Relaxed point defects in Zr8Ni9Si7 (Cm)

Each is one defect in a periodic cell, named by the atoms that it adds and removes. Nearby atoms may have rearranged, and its site needn't be the most stable one. Unless it was free, the lattice is the bulk crystal's, which may come from another functional.

One Zr vacancy (Ni27Si21Zr23), relaxed in r2SCAN:
71
Lattice="-6.3971 3.8138 -7.1762 6.5029 3.8138 -7.2491 0.0529 -7.6276 -7.2127" pbc="T T T"
Zr 0.275 0 -20.36
Ni 1.118 -0.015 -17.591
Si -1.27 -0.012 -17.266
Zr -3.164 -1.887 -16.651
Zr 3.317 -1.817 -16.712
Zr 0.007 5.655 -15.877
Zr -0.044 -1.989 -15.788
Zr 0.008 1.963 -15.828
Si 1.838 -0.015 -15.26
Ni -2.185 -0.056 -14.859
Ni 4.133 -0.004 -14.781
Ni 2.39 -1.894 -13.968
Ni 2.387 1.874 -13.971
Ni -4.09 -1.934 -13.929
Si 4.752 -1.911 -13.681
Si -1.702 1.903 -13.645
Si -1.801 -2.003 -13.511
Zr 0.162 -0.049 -13.078
Zr 0.173 3.82 -13.056
Zr 0.159 -3.814 -13.042
Ni -3.272 -3.814 -12.154
Zr 3.409 -3.814 -12.206
Zr -3.055 0.033 -12.17
Zr 3.39 3.775 -12.222
Zr -2.985 3.83 -12.053
Zr 3.462 -0.012 -12.049
Si 1.596 5.79 -11.689
Si -4.852 -1.989 -11.632
Si 1.531 -1.914 -11.579
Si 1.516 1.896 -11.603
Ni 5.674 -1.965 -11.353
Ni -0.851 -1.983 -11.281
Ni -0.847 1.835 -11.323
Ni -0.781 5.754 -11.322
Ni 1.028 -3.817 -10.355
Ni -5.373 -0.059 -10.359
Ni 1.06 3.871 -10.393
Ni 1.03 0.008 -10.333
Si -1.342 -0.051 -10.037
Ni 5.065 -0.009 -10.048
Ni -1.402 3.816 -9.995
Zr -3.174 -1.998 -9.439
Zr 3.247 -1.929 -9.43
Zr -3.207 1.89 -9.43
Zr 3.242 1.916 -9.444
Zr -0.059 -5.602 -8.649
Zr -0.047 -2.034 -8.632
Zr -0.081 1.991 -8.611
Si -4.658 3.82 -8.078
Si 1.863 -3.823 -7.968
Si -4.582 -0.024 -7.978
Si 1.77 0.002 -8.048
Si 1.856 3.842 -8.022
Ni -2.243 0.026 -7.668
Ni 4.2 3.835 -7.731
Ni 4.117 -0.002 -7.634
Ni -2.355 3.816 -7.6
Ni 2.319 -1.882 -6.75
Ni 2.323 1.904 -6.765
Ni -4.146 1.919 -6.733
Si 4.696 1.918 -6.488
Si -1.754 -1.912 -6.443
Si -1.854 1.988 -6.337
Zr 0.095 0.045 -5.874
Zr 0.108 -3.828 -5.827
Si 1.466 -1.895 -4.404
Si 1.472 1.915 -4.395
Ni -0.902 -1.828 -4.119
Ni -0.918 1.99 -4.087
Ni 0.971 -0.003 -3.158
Si -1.407 0.056 -2.845

One Ni vacancy (Ni26Si21Zr24), relaxed in r2SCAN:
71
Lattice="-6.3971 3.8138 -7.1762 6.5029 3.8138 -7.2491 0.0529 -7.6276 -7.2127" pbc="T T T"
Zr 0.247 0.008 -20.323
Ni 1.094 0.003 -17.57
Si -1.283 0.002 -17.262
Zr -3.157 -1.896 -16.631
Zr 3.278 -1.928 -16.629
Zr 0 -1.972 -15.837
Zr -0.002 1.974 -15.828
Zr -0.001 5.673 -15.843
Si 1.843 0.002 -15.278
Ni -2.208 -0.005 -14.872
Ni 4.117 0.005 -14.78
Ni 2.387 -1.893 -13.959
Ni -4.063 -1.932 -13.933
Ni 2.381 1.89 -13.949
Si 4.75 -1.899 -13.687
Si -1.702 -1.923 -13.642
Si -1.698 1.902 -13.629
Zr 0.196 -3.814 -13.078
Zr 0.188 -0.027 -13.09
Zr 0.173 3.814 -13.042
Zr 3.405 -3.814 -12.206
Zr -3.049 -0.008 -12.166
Zr 3.397 3.823 -12.206
Zr -2.927 -3.811 -12.028
Zr 3.474 -0.003 -12.049
Zr -2.971 3.815 -12.033
Si -4.894 -1.927 -11.575
Si 1.542 -1.908 -11.605
Si 1.535 1.895 -11.602
Si 1.557 5.75 -11.611
Ni 5.632 -1.942 -11.357
Ni -0.84 -1.99 -11.293
Ni -0.837 1.834 -11.316
Ni -0.818 5.757 -11.323
Ni 1.027 -3.817 -10.384
Ni 1.023 -0.01 -10.351
Ni 1.038 3.826 -10.38
Ni -5.416 -0.008 -10.339
Si -1.345 -0.049 -10.045
Ni 5.045 0.007 -10.022
Ni -1.406 3.805 -9.983
Zr -3.233 -1.873 -9.375
Zr 3.24 -1.918 -9.444
Zr -3.21 1.893 -9.41
Zr 3.246 1.914 -9.441
Zr -0.07 -5.593 -8.654
Zr -0.071 -2.039 -8.649
Zr -0.053 1.955 -8.632
Si 1.775 -0.017 -8.057
Si 1.848 -3.818 -7.993
Si -4.677 3.829 -8.041
Si 1.847 3.806 -8.005
Si -4.612 0.014 -7.939
Ni -2.253 0.007 -7.655
Ni 4.203 3.812 -7.696
Ni 4.109 -0.006 -7.616
Ni -2.361 3.816 -7.582
Ni 2.33 -1.895 -6.755
Ni 2.339 1.883 -6.758
Ni -4.113 1.95 -6.711
Si 4.7 1.9 -6.463
Si -1.753 -1.907 -6.43
Si -1.756 1.928 -6.432
Zr 0.126 0.021 -5.881
Zr 0.113 -3.814 -5.841
Si 1.484 -1.897 -4.4
Si 1.49 1.903 -4.403
Ni -0.886 -1.838 -4.106
Ni -0.892 1.991 -4.085
Ni 0.969 0.007 -3.15
Si -1.397 0.047 -2.841

One Si vacancy (Ni27Si20Zr24), relaxed in r2SCAN:
71
Lattice="-6.3971 3.8138 -7.1762 6.5029 3.8138 -7.2491 0.0529 -7.6276 -7.2127" pbc="T T T"
Zr 0.27 -0.002 -20.332
Ni 1.143 -0.008 -17.581
Zr 3.296 -1.905 -16.666
Zr -3.136 -1.91 -16.572
Zr -0.031 -1.834 -15.93
Zr -0.031 1.819 -15.925
Zr -0.01 5.64 -15.854
Si 1.871 -0.013 -15.249
Ni -2.293 0.001 -14.792
Ni 4.177 -0.002 -14.819
Ni 2.392 -1.921 -13.956
Ni 2.379 1.887 -13.967
Ni -4.065 -1.932 -13.92
Si -1.703 -1.912 -13.657
Si 4.737 -1.922 -13.694
Si -1.714 1.91 -13.645
Zr 0.196 -3.8 -13.069
Zr 0.175 -0.004 -13.11
Zr 0.157 3.824 -13.054
Zr 3.395 3.816 -12.211
Zr 3.533 -3.811 -12.088
Zr -3.059 -0.008 -12.145
Zr 3.486 -0.01 -12.063
Zr -2.957 -3.817 -12.046
Zr -2.968 3.828 -12.031
Si -4.917 -1.933 -11.566
Si 1.569 -1.906 -11.603
Si 1.536 1.889 -11.616
Si 1.531 5.733 -11.62
Ni 5.589 -2.046 -11.384
Ni -0.862 5.852 -11.356
Ni -0.81 -1.871 -11.329
Ni -0.84 1.885 -11.323
Ni 1.092 -3.806 -10.357
Ni 1.032 -0.007 -10.354
Ni 1.061 3.81 -10.381
Ni -5.393 -0.003 -10.327
Ni -1.387 -3.809 -9.984
Ni 5.059 -0.077 -10.025
Si -1.335 -0.003 -10.045
Ni -1.389 3.883 -10.003
Zr -3.207 -1.909 -9.408
Zr 3.247 -1.887 -9.384
Zr -3.208 1.887 -9.41
Zr 3.236 1.915 -9.444
Zr -0.055 -5.656 -8.629
Zr -0.058 -1.964 -8.612
Zr -0.067 1.985 -8.638
Si 1.83 -3.812 -7.992
Si -4.641 -0.034 -7.975
Si 1.781 0.025 -8.035
Si -4.659 3.802 -8.035
Si 1.805 3.845 -8.045
Ni -2.261 -0.004 -7.662
Ni 4.161 3.816 -7.686
Ni 4.104 0.004 -7.616
Ni -2.337 3.813 -7.597
Ni 2.312 -1.888 -6.726
Ni -4.101 1.912 -6.735
Ni 2.34 1.94 -6.741
Si 4.683 1.923 -6.485
Si -1.755 -1.912 -6.415
Si -1.747 1.91 -6.432
Zr 0.133 0.005 -5.876
Zr 0.11 -3.841 -5.815
Si 1.48 -1.892 -4.39
Si 1.511 1.921 -4.39
Ni -0.902 -1.895 -4.099
Ni -0.874 1.878 -4.114
Ni 0.978 0.013 -3.147
Si -1.395 0 -2.84
